Relaxed surfaces of LaPt2Si (I41/amd)

Miller indices refer to the conventional cell with roughly a = 4.2 Å, c = 36.8 Å. A slab's termination, or an adsorbate's site, needn't be the most stable one. Unless it was free, the lattice is the bulk crystal's, which may come from another functional.

A (116) slab (16 La, 32 Pt and 16 Si atoms), relaxed in RPBE:
64
Lattice="5.964 0 0 0 20.6278 0 0 0 25.2529" pbc="T T F"
Si 5.21 5.712 7.893
Si 0.754 16.026 7.893
La 2.257 6.968 8.528
Pt 0.798 10.208 8.541
La 3.707 17.282 8.528
Pt 5.166 20.522 8.541
Pt 0.649 3.992 8.743
Pt 3.727 4.011 8.717
Pt 2.237 14.325 8.717
Pt 5.315 14.306 8.743
La 2.161 0.889 8.819
Pt 5.279 7.889 8.761
La 3.803 11.203 8.819
Pt 0.685 18.203 8.761
Si 5.132 2.128 9.36
Si 0.832 12.442 9.36
Si 2.199 4.374 10.54
Si 3.765 14.688 10.54
Pt 3.764 8.895 10.906
Pt 2.2 19.209 10.906
La 5.19 5.721 11.179
La 0.774 16.034 11.179
Pt 0.694 2.554 11.312
Pt 5.27 12.868 11.312
Pt 3.673 2.567 11.356
La 0.797 9.726 11.39
Pt 2.291 12.881 11.356
La 5.167 20.04 11.39
Pt 2.211 6.582 11.511
Pt 3.753 16.896 11.511
Si 2.194 0.692 12.03
Si 3.77 11.006 12.03
Si 5.176 3.156 13.223
Si 0.788 13.47 13.223
Pt 0.771 7.58 13.742
Pt 5.193 17.893 13.742
Pt 0.691 1.281 13.897
Pt 3.676 1.294 13.941
La 2.185 4.436 13.863
Pt 2.288 11.608 13.941
Pt 5.273 11.595 13.897
La 3.779 14.75 13.863
La 3.756 8.441 14.074
La 2.208 18.755 14.074
Pt 5.182 5.267 14.347
Pt 0.782 15.581 14.347
Si 0.783 9.787 14.713
Si 5.181 20.101 14.713
Si 2.15 1.72 15.892
Si 3.814 12.034 15.892
La 5.143 2.959 16.434
La 0.821 13.273 16.434
Pt 3.667 6.272 16.491
Pt 2.333 10.169 16.509
Pt 5.219 10.15 16.536
Pt 2.297 16.586 16.491
Pt 0.745 20.464 16.536
Pt 3.631 20.483 16.509
Pt 2.184 3.953 16.712
La 0.725 7.193 16.725
Pt 3.78 14.267 16.712
La 5.239 17.507 16.725
Si 3.736 8.449 17.359
Si 2.228 18.763 17.359

A (116) slab with H added as an adsorbate (1 H, 32 La, 64 Pt and 32 Si atoms), relaxed in RPBE with the first 64 atoms held:
129
Lattice="11.928 0 0 0 20.6278 0 0 0 25.2529" pbc="T T F"
Si 5.21 5.712 6.643
Si 11.174 5.712 6.643
Si 0.754 16.026 6.643
Si 6.718 16.026 6.643
La 2.257 6.968 7.278
La 8.221 6.968 7.278
Pt 0.798 10.208 7.291
Pt 6.762 10.208 7.291
La 3.707 17.282 7.278
La 9.671 17.282 7.278
Pt 5.166 20.522 7.291
Pt 11.13 20.522 7.291
Pt 0.649 3.992 7.493
Pt 3.727 4.011 7.467
Pt 6.613 3.992 7.493
Pt 9.691 4.011 7.467
Pt 5.279 7.889 7.511
Pt 11.243 7.889 7.511
Pt 2.237 14.325 7.467
Pt 5.315 14.306 7.493
Pt 8.201 14.325 7.467
Pt 11.279 14.306 7.493
Pt 0.685 18.203 7.511
Pt 6.649 18.203 7.511
La 2.161 0.889 7.569
La 8.125 0.889 7.569
La 3.803 11.203 7.569
La 9.767 11.203 7.569
Si 5.132 2.128 8.11
Si 11.096 2.128 8.11
Si 0.832 12.442 8.11
Si 6.796 12.442 8.11
Si 2.199 4.374 9.29
Si 8.163 4.374 9.29
Si 3.765 14.688 9.29
Si 9.729 14.688 9.29
Pt 3.764 8.895 9.656
Pt 9.728 8.895 9.656
Pt 2.2 19.209 9.656
Pt 8.164 19.209 9.656
La 5.19 5.721 9.929
La 11.154 5.721 9.929
La 0.774 16.034 9.929
La 6.738 16.034 9.929
Pt 0.694 2.554 10.062
Pt 3.673 2.567 10.106
Pt 6.658 2.554 10.062
Pt 9.637 2.567 10.106
La 0.797 9.726 10.14
La 6.761 9.726 10.14
Pt 2.291 12.881 10.106
Pt 5.27 12.868 10.062
Pt 8.255 12.881 10.106
Pt 11.234 12.868 10.062
La 5.167 20.04 10.14
La 11.131 20.04 10.14
Pt 2.211 6.582 10.261
Pt 8.175 6.582 10.261
Pt 3.753 16.896 10.261
Pt 9.717 16.896 10.261
Si 2.194 0.692 10.78
Si 8.158 0.692 10.78
Si 3.77 11.006 10.78
Si 9.734 11.006 10.78
Si 5.18 3.162 11.973
Si 11.139 3.164 11.973
Si 0.791 13.461 11.976
Si 6.749 13.471 11.974
Pt 0.776 7.58 12.493
Pt 6.738 7.58 12.492
Pt 5.181 17.899 12.488
Pt 11.154 17.891 12.488
Pt 0.683 1.286 12.641
Pt 6.661 1.286 12.649
La 2.185 4.439 12.612
La 8.15 4.437 12.617
Pt 11.235 11.591 12.649
La 3.778 14.751 12.59
La 9.731 14.75 12.617
Pt 3.682 1.296 12.685
Pt 9.635 1.297 12.688
Pt 2.293 11.602 12.692
Pt 5.27 11.598 12.653
Pt 8.248 11.609 12.691
La 3.757 8.441 12.826
La 9.72 8.44 12.827
La 8.168 18.753 12.816
La 2.214 18.759 12.916
Pt 5.182 5.269 13.103
Pt 11.147 5.27 13.104
Pt 0.749 15.582 13.087
Pt 6.74 15.582 13.099
Si 0.783 9.785 13.468
Si 6.747 9.786 13.468
Si 5.185 20.108 13.463
Si 11.14 20.099 13.453
Si 2.151 1.732 14.626
Si 8.116 1.725 14.65
Si 9.776 12.033 14.646
Si 3.81 12.054 14.653
La 5.141 2.951 15.184
La 11.113 2.95 15.183
Pt 3.668 6.279 15.245
Pt 9.633 6.275 15.243
La 0.813 13.29 15.169
La 6.785 13.275 15.183
Pt 8.256 16.578 15.244
Pt 2.333 10.178 15.262
Pt 5.216 10.16 15.284
Pt 8.3 10.169 15.261
Pt 11.185 10.152 15.29
Pt 2.306 16.664 15.257
Pt 0.753 20.478 15.271
Pt 3.619 20.502 15.258
Pt 6.712 20.463 15.286
Pt 9.593 20.481 15.253
Pt 3.741 14.312 15.418
Pt 2.191 3.958 15.459
Pt 8.15 3.96 15.464
La 0.728 7.195 15.479
La 6.69 7.198 15.477
Pt 9.741 14.266 15.468
La 5.249 17.499 15.458
La 11.177 17.509 15.457
Si 3.738 8.458 16.106
Si 9.702 8.451 16.114
Si 8.192 18.76 16.105
Si 2.221 18.831 16.28
H 2.193 18.734 17.802

A (116) slab with H added as an adsorbate (1 H, 32 La, 64 Pt and 32 Si atoms), relaxed in RPBE with the first 64 atoms held:
129
Lattice="11.928 0 0 0 20.6278 0 0 0 25.2529" pbc="T T F"
Si 5.21 5.712 6.643
Si 11.174 5.712 6.643
Si 0.754 16.026 6.643
Si 6.718 16.026 6.643
La 2.257 6.968 7.278
La 8.221 6.968 7.278
Pt 0.798 10.208 7.291
Pt 6.762 10.208 7.291
La 3.707 17.282 7.278
La 9.671 17.282 7.278
Pt 5.166 20.522 7.291
Pt 11.13 20.522 7.291
Pt 0.649 3.992 7.493
Pt 3.727 4.011 7.467
Pt 6.613 3.992 7.493
Pt 9.691 4.011 7.467
Pt 5.279 7.889 7.511
Pt 11.243 7.889 7.511
Pt 2.237 14.325 7.467
Pt 5.315 14.306 7.493
Pt 8.201 14.325 7.467
Pt 11.279 14.306 7.493
Pt 0.685 18.203 7.511
Pt 6.649 18.203 7.511
La 2.161 0.889 7.569
La 8.125 0.889 7.569
La 3.803 11.203 7.569
La 9.767 11.203 7.569
Si 5.132 2.128 8.11
Si 11.096 2.128 8.11
Si 0.832 12.442 8.11
Si 6.796 12.442 8.11
Si 2.199 4.374 9.29
Si 8.163 4.374 9.29
Si 3.765 14.688 9.29
Si 9.729 14.688 9.29
Pt 3.764 8.895 9.656
Pt 9.728 8.895 9.656
Pt 2.2 19.209 9.656
Pt 8.164 19.209 9.656
La 5.19 5.721 9.929
La 11.154 5.721 9.929
La 0.774 16.034 9.929
La 6.738 16.034 9.929
Pt 0.694 2.554 10.062
Pt 3.673 2.567 10.106
Pt 6.658 2.554 10.062
Pt 9.637 2.567 10.106
La 0.797 9.726 10.14
La 6.761 9.726 10.14
Pt 2.291 12.881 10.106
Pt 5.27 12.868 10.062
Pt 8.255 12.881 10.106
Pt 11.234 12.868 10.062
La 5.167 20.04 10.14
La 11.131 20.04 10.14
Pt 2.211 6.582 10.261
Pt 8.175 6.582 10.261
Pt 3.753 16.896 10.261
Pt 9.717 16.896 10.261
Si 2.194 0.692 10.78
Si 8.158 0.692 10.78
Si 3.77 11.006 10.78
Si 9.734 11.006 10.78
Si 5.183 3.183 11.975
Si 11.138 3.158 11.975
Si 0.787 13.474 11.975
Si 6.752 13.475 11.973
Pt 0.786 7.574 12.497
Pt 6.751 7.582 12.478
Pt 5.186 17.9 12.488
Pt 11.151 17.886 12.491
Pt 0.676 1.275 12.639
Pt 6.656 1.284 12.65
La 2.179 4.425 12.63
La 8.141 4.442 12.616
Pt 5.273 11.601 12.648
Pt 11.236 11.599 12.649
La 9.742 14.749 12.613
La 3.776 14.756 12.614
Pt 3.686 1.316 12.69
Pt 9.628 1.294 12.689
Pt 2.288 11.609 12.69
Pt 8.253 11.611 12.69
La 3.77 8.431 12.829
La 9.723 8.44 12.827
La 2.202 18.769 12.828
La 8.167 18.75 12.823
Pt 11.15 5.263 13.106
Pt 0.782 15.585 13.097
Pt 6.742 15.588 13.094
Pt 5.135 5.263 13.182
Si 0.779 9.783 13.464
Si 6.752 9.786 13.459
Si 5.181 20.103 13.468
Si 11.132 20.091 13.46
Si 2.136 1.72 14.628
Si 8.115 1.726 14.648
Si 9.773 12.045 14.645
Si 3.814 12.055 14.641
La 5.144 2.934 15.196
La 11.11 2.938 15.187
Pt 9.64 6.284 15.238
Pt 2.339 10.186 15.246
La 0.818 13.275 15.185
La 6.787 13.3 15.183
Pt 2.283 16.586 15.241
Pt 8.248 16.586 15.242
Pt 3.616 20.486 15.248
Pt 5.234 10.183 15.275
Pt 8.293 10.181 15.261
Pt 11.176 10.159 15.283
Pt 0.738 20.456 15.273
Pt 6.711 20.465 15.285
Pt 9.589 20.482 15.259
Pt 3.696 6.283 15.371
Pt 2.147 3.92 15.542
Pt 8.153 3.962 15.459
La 0.712 7.217 15.485
La 6.677 7.2 15.473
Pt 3.785 14.284 15.468
Pt 9.746 14.278 15.466
La 5.233 17.516 15.475
La 11.195 17.504 15.48
Si 3.757 8.501 16.098
Si 9.696 8.461 16.11
Si 2.222 18.762 16.111
Si 8.188 18.762 16.115
H 2.478 5.396 16.487

A (116) slab with CO added as an adsorbate (1 C, 32 La, 1 O, 64 Pt and 32 Si atoms), relaxed in RPBE with the first 64 atoms held:
130
Lattice="11.928 0 0 0 20.6278 0 0 0 25.2529" pbc="T T F"
Si 5.21 5.712 6.643
Si 11.174 5.712 6.643
Si 0.754 16.026 6.643
Si 6.718 16.026 6.643
La 2.257 6.968 7.278
La 8.221 6.968 7.278
Pt 0.798 10.208 7.291
Pt 6.762 10.208 7.291
La 3.707 17.282 7.278
La 9.671 17.282 7.278
Pt 5.166 20.522 7.291
Pt 11.13 20.522 7.291
Pt 0.649 3.992 7.493
Pt 3.727 4.011 7.467
Pt 6.613 3.992 7.493
Pt 9.691 4.011 7.467
Pt 5.279 7.889 7.511
Pt 11.243 7.889 7.511
Pt 2.237 14.325 7.467
Pt 5.315 14.306 7.493
Pt 8.201 14.325 7.467
Pt 11.279 14.306 7.493
Pt 0.685 18.203 7.511
Pt 6.649 18.203 7.511
La 2.161 0.889 7.569
La 8.125 0.889 7.569
La 3.803 11.203 7.569
La 9.767 11.203 7.569
Si 5.132 2.128 8.11
Si 11.096 2.128 8.11
Si 0.832 12.442 8.11
Si 6.796 12.442 8.11
Si 2.199 4.374 9.29
Si 8.163 4.374 9.29
Si 3.765 14.688 9.29
Si 9.729 14.688 9.29
Pt 3.764 8.895 9.656
Pt 9.728 8.895 9.656
Pt 2.2 19.209 9.656
Pt 8.164 19.209 9.656
La 5.19 5.721 9.929
La 11.154 5.721 9.929
La 0.774 16.034 9.929
La 6.738 16.034 9.929
Pt 0.694 2.554 10.062
Pt 3.673 2.567 10.106
Pt 6.658 2.554 10.062
Pt 9.637 2.567 10.106
La 0.797 9.726 10.14
La 6.761 9.726 10.14
Pt 2.291 12.881 10.106
Pt 5.27 12.868 10.062
Pt 8.255 12.881 10.106
Pt 11.234 12.868 10.062
La 5.167 20.04 10.14
La 11.131 20.04 10.14
Pt 2.211 6.582 10.261
Pt 8.175 6.582 10.261
Pt 3.753 16.896 10.261
Pt 9.717 16.896 10.261
Si 2.194 0.692 10.78
Si 8.158 0.692 10.78
Si 3.77 11.006 10.78
Si 9.734 11.006 10.78
Si 5.177 3.157 11.977
Si 11.141 3.16 11.973
Si 0.781 13.51 11.981
Si 6.754 13.471 11.977
Pt 0.78 7.588 12.489
Pt 6.741 7.566 12.491
Pt 5.177 17.88 12.499
Pt 11.151 17.885 12.47
Pt 6.657 1.286 12.647
La 2.191 4.445 12.613
La 8.151 4.435 12.613
Pt 5.293 11.582 12.634
Pt 11.235 11.597 12.647
La 3.778 14.744 12.632
La 9.758 14.758 12.618
Pt 0.693 1.285 12.651
Pt 3.673 1.294 12.692
Pt 9.642 1.296 12.685
Pt 2.275 11.633 12.688
Pt 8.262 11.606 12.688
La 9.727 8.433 12.822
La 3.763 8.454 12.831
La 2.197 18.749 12.788
La 8.173 18.749 12.822
Pt 5.186 5.267 13.099
Pt 11.156 5.275 13.09
Pt 6.743 15.571 13.107
Pt 0.855 15.575 13.249
Si 11.135 20.091 13.441
Si 0.783 9.792 13.47
Si 6.762 9.771 13.456
Si 5.192 20.094 13.455
Si 2.148 1.745 14.647
Si 8.126 1.731 14.641
Si 3.839 12.025 14.621
Si 9.773 12.026 14.641
La 5.147 2.938 15.187
La 11.11 2.988 15.185
Pt 3.682 6.274 15.235
Pt 9.646 6.263 15.236
Pt 2.358 10.166 15.243
La 0.782 13.208 15.212
La 6.806 13.237 15.2
Pt 8.258 16.598 15.232
Pt 3.626 20.496 15.226
Pt 5.234 10.136 15.273
Pt 11.175 10.137 15.286
Pt 8.302 10.155 15.26
Pt 0.717 20.499 15.254
Pt 6.731 20.466 15.272
Pt 9.608 20.495 15.256
Pt 2.181 3.973 15.466
Pt 8.146 3.96 15.467
La 0.736 7.203 15.477
La 6.7 7.18 15.481
Pt 9.738 14.264 15.458
La 5.286 17.548 15.481
La 11.209 17.511 15.482
Pt 3.821 14.197 15.604
Pt 2.23 16.534 15.552
Si 2.196 18.819 16.044
Si 3.751 8.445 16.119
Si 9.701 8.433 16.121
Si 8.209 18.776 16.111
C 3.19 15.535 17.056
O 3.261 15.533 18.25

A (116) slab with CO added as an adsorbate (1 C, 32 La, 1 O, 64 Pt and 32 Si atoms), relaxed in RPBE with the first 64 atoms held:
130
Lattice="11.928 0 0 0 20.6278 0 0 0 25.2529" pbc="T T F"
Si 5.21 5.712 6.643
Si 11.174 5.712 6.643
Si 0.754 16.026 6.643
Si 6.718 16.026 6.643
La 2.257 6.968 7.278
La 8.221 6.968 7.278
Pt 0.798 10.208 7.291
Pt 6.762 10.208 7.291
La 3.707 17.282 7.278
La 9.671 17.282 7.278
Pt 5.166 20.522 7.291
Pt 11.13 20.522 7.291
Pt 0.649 3.992 7.493
Pt 3.727 4.011 7.467
Pt 6.613 3.992 7.493
Pt 9.691 4.011 7.467
Pt 5.279 7.889 7.511
Pt 11.243 7.889 7.511
Pt 2.237 14.325 7.467
Pt 5.315 14.306 7.493
Pt 8.201 14.325 7.467
Pt 11.279 14.306 7.493
Pt 0.685 18.203 7.511
Pt 6.649 18.203 7.511
La 2.161 0.889 7.569
La 8.125 0.889 7.569
La 3.803 11.203 7.569
La 9.767 11.203 7.569
Si 5.132 2.128 8.11
Si 11.096 2.128 8.11
Si 0.832 12.442 8.11
Si 6.796 12.442 8.11
Si 2.199 4.374 9.29
Si 8.163 4.374 9.29
Si 3.765 14.688 9.29
Si 9.729 14.688 9.29
Pt 3.764 8.895 9.656
Pt 9.728 8.895 9.656
Pt 2.2 19.209 9.656
Pt 8.164 19.209 9.656
La 5.19 5.721 9.929
La 11.154 5.721 9.929
La 0.774 16.034 9.929
La 6.738 16.034 9.929
Pt 0.694 2.554 10.062
Pt 3.673 2.567 10.106
Pt 6.658 2.554 10.062
Pt 9.637 2.567 10.106
La 0.797 9.726 10.14
La 6.761 9.726 10.14
Pt 2.291 12.881 10.106
Pt 5.27 12.868 10.062
Pt 8.255 12.881 10.106
Pt 11.234 12.868 10.062
La 5.167 20.04 10.14
La 11.131 20.04 10.14
Pt 2.211 6.582 10.261
Pt 8.175 6.582 10.261
Pt 3.753 16.896 10.261
Pt 9.717 16.896 10.261
Si 2.194 0.692 10.78
Si 8.158 0.692 10.78
Si 3.77 11.006 10.78
Si 9.734 11.006 10.78
Si 5.187 3.193 11.976
Si 11.14 3.16 11.976
Si 0.787 13.469 11.976
Si 6.747 13.476 11.971
Pt 0.768 7.566 12.509
Pt 6.74 7.571 12.471
Pt 5.188 17.896 12.486
Pt 11.154 17.881 12.493
Pt 0.676 1.265 12.632
La 2.178 4.435 12.642
La 8.142 4.441 12.618
Pt 11.233 11.603 12.648
La 3.773 14.758 12.613
La 9.742 14.75 12.607
Pt 3.705 1.306 12.68
Pt 6.665 1.283 12.653
Pt 9.635 1.289 12.688
Pt 2.291 11.604 12.693
Pt 5.265 11.6 12.651
Pt 8.242 11.612 12.68
La 3.746 8.421 12.792
La 9.719 8.438 12.824
La 8.173 18.748 12.821
La 2.207 18.77 12.835
Pt 11.152 5.259 13.117
Pt 0.78 15.581 13.094
Pt 6.74 15.59 13.09
Pt 5.123 5.258 13.246
Si 6.747 9.778 13.434
Si 0.766 9.779 13.466
Si 5.196 20.098 13.465
Si 11.136 20.085 13.458
Si 2.15 1.665 14.609
Si 8.135 1.712 14.646
Si 9.754 12.065 14.629
Si 3.814 12.054 14.651
La 5.186 2.902 15.207
La 11.118 2.917 15.185
Pt 9.619 6.311 15.23
Pt 2.346 10.165 15.229
La 0.815 13.25 15.186
La 6.776 13.31 15.186
Pt 2.286 16.574 15.23
Pt 8.244 16.579 15.239
Pt 5.247 10.181 15.255
Pt 8.262 10.212 15.251
Pt 11.14 10.176 15.272
Pt 0.737 20.435 15.284
Pt 3.628 20.444 15.251
Pt 6.727 20.453 15.285
Pt 9.603 20.469 15.265
Pt 8.188 3.949 15.458
Pt 3.715 6.206 15.494
La 6.704 7.203 15.481
Pt 3.787 14.282 15.471
Pt 9.75 14.287 15.466
La 5.238 17.504 15.475
La 11.196 17.486 15.481
Pt 2.219 3.825 15.611
La 0.621 7.327 15.609
Si 3.785 8.483 16.027
Si 9.643 8.496 16.12
Si 2.216 18.737 16.131
Si 8.197 18.75 16.122
C 2.386 5.449 16.835
O 1.681 5.89 17.733

A (116) slab with CO added as an adsorbate (1 C, 32 La, 1 O, 64 Pt and 32 Si atoms), relaxed in RPBE with the first 64 atoms held:
130
Lattice="11.928 0 0 0 20.6278 0 0 0 25.2529" pbc="T T F"
Si 5.21 5.712 6.643
Si 11.174 5.712 6.643
Si 0.754 16.026 6.643
Si 6.718 16.026 6.643
La 2.257 6.968 7.278
La 8.221 6.968 7.278
Pt 0.798 10.208 7.291
Pt 6.762 10.208 7.291
La 3.707 17.282 7.278
La 9.671 17.282 7.278
Pt 5.166 20.522 7.291
Pt 11.13 20.522 7.291
Pt 0.649 3.992 7.493
Pt 3.727 4.011 7.467
Pt 6.613 3.992 7.493
Pt 9.691 4.011 7.467
Pt 5.279 7.889 7.511
Pt 11.243 7.889 7.511
Pt 2.237 14.325 7.467
Pt 5.315 14.306 7.493
Pt 8.201 14.325 7.467
Pt 11.279 14.306 7.493
Pt 0.685 18.203 7.511
Pt 6.649 18.203 7.511
La 2.161 0.889 7.569
La 8.125 0.889 7.569
La 3.803 11.203 7.569
La 9.767 11.203 7.569
Si 5.132 2.128 8.11
Si 11.096 2.128 8.11
Si 0.832 12.442 8.11
Si 6.796 12.442 8.11
Si 2.199 4.374 9.29
Si 8.163 4.374 9.29
Si 3.765 14.688 9.29
Si 9.729 14.688 9.29
Pt 3.764 8.895 9.656
Pt 9.728 8.895 9.656
Pt 2.2 19.209 9.656
Pt 8.164 19.209 9.656
La 5.19 5.721 9.929
La 11.154 5.721 9.929
La 0.774 16.034 9.929
La 6.738 16.034 9.929
Pt 0.694 2.554 10.062
Pt 3.673 2.567 10.106
Pt 6.658 2.554 10.062
Pt 9.637 2.567 10.106
La 0.797 9.726 10.14
La 6.761 9.726 10.14
Pt 2.291 12.881 10.106
Pt 5.27 12.868 10.062
Pt 8.255 12.881 10.106
Pt 11.234 12.868 10.062
La 5.167 20.04 10.14
La 11.131 20.04 10.14
Pt 2.211 6.582 10.261
Pt 8.175 6.582 10.261
Pt 3.753 16.896 10.261
Pt 9.717 16.896 10.261
Si 2.194 0.692 10.78
Si 8.158 0.692 10.78
Si 3.77 11.006 10.78
Si 9.734 11.006 10.78
Si 5.178 3.148 11.983
Si 11.143 3.153 11.965
Si 0.788 13.472 11.976
Si 6.751 13.473 11.977
Pt 0.776 7.583 12.488
Pt 6.74 7.561 12.501
Pt 5.193 17.907 12.495
Pt 11.152 17.892 12.493
Pt 0.685 1.272 12.646
La 2.19 4.436 12.606
La 8.17 4.425 12.606
Pt 5.276 11.591 12.648
La 3.778 14.747 12.617
La 9.739 14.748 12.616
Pt 3.656 1.297 12.687
Pt 6.675 1.312 12.676
Pt 9.647 1.314 12.691
Pt 2.291 11.607 12.692
Pt 8.248 11.601 12.69
Pt 11.234 11.599 12.651
La 3.764 8.432 12.825
La 9.722 8.443 12.813
La 2.207 18.746 12.823
La 8.166 18.761 12.822
Pt 5.2 5.254 13.105
Pt 11.154 5.263 13.069
Pt 0.778 15.581 13.103
Pt 6.742 15.586 13.1
Si 0.785 9.788 13.465
Si 6.749 9.769 13.463
Si 5.175 20.12 13.468
Si 11.137 20.098 13.462
Si 2.113 1.725 14.648
Si 3.818 12.027 14.649
Si 8.14 1.816 14.662
Si 9.77 12.024 14.652
La 5.072 2.918 15.209
La 11.065 2.988 15.194
Pt 9.645 6.223 15.191
Pt 3.661 6.268 15.22
La 0.819 13.264 15.182
La 6.783 13.272 15.184
Pt 2.296 16.584 15.242
Pt 8.255 16.605 15.247
Pt 3.602 20.491 15.247
Pt 5.23 10.143 15.286
Pt 11.177 10.135 15.28
Pt 2.341 10.159 15.257
Pt 8.294 10.151 15.257
Pt 0.719 20.462 15.294
Pt 6.738 20.495 15.251
Pt 9.596 20.524 15.251
Pt 2.155 3.966 15.454
La 6.715 7.141 15.501
La 0.721 7.192 15.47
Pt 3.774 14.263 15.462
Pt 9.728 14.266 15.461
La 5.241 17.537 15.472
La 11.19 17.511 15.476
Pt 7.989 3.949 15.825
Si 3.751 8.439 16.096
Si 9.696 8.408 16.073
Si 2.214 18.763 16.102
Si 8.2 18.793 16.094
C 7.255 4.396 17.532
O 6.998 4.523 18.67
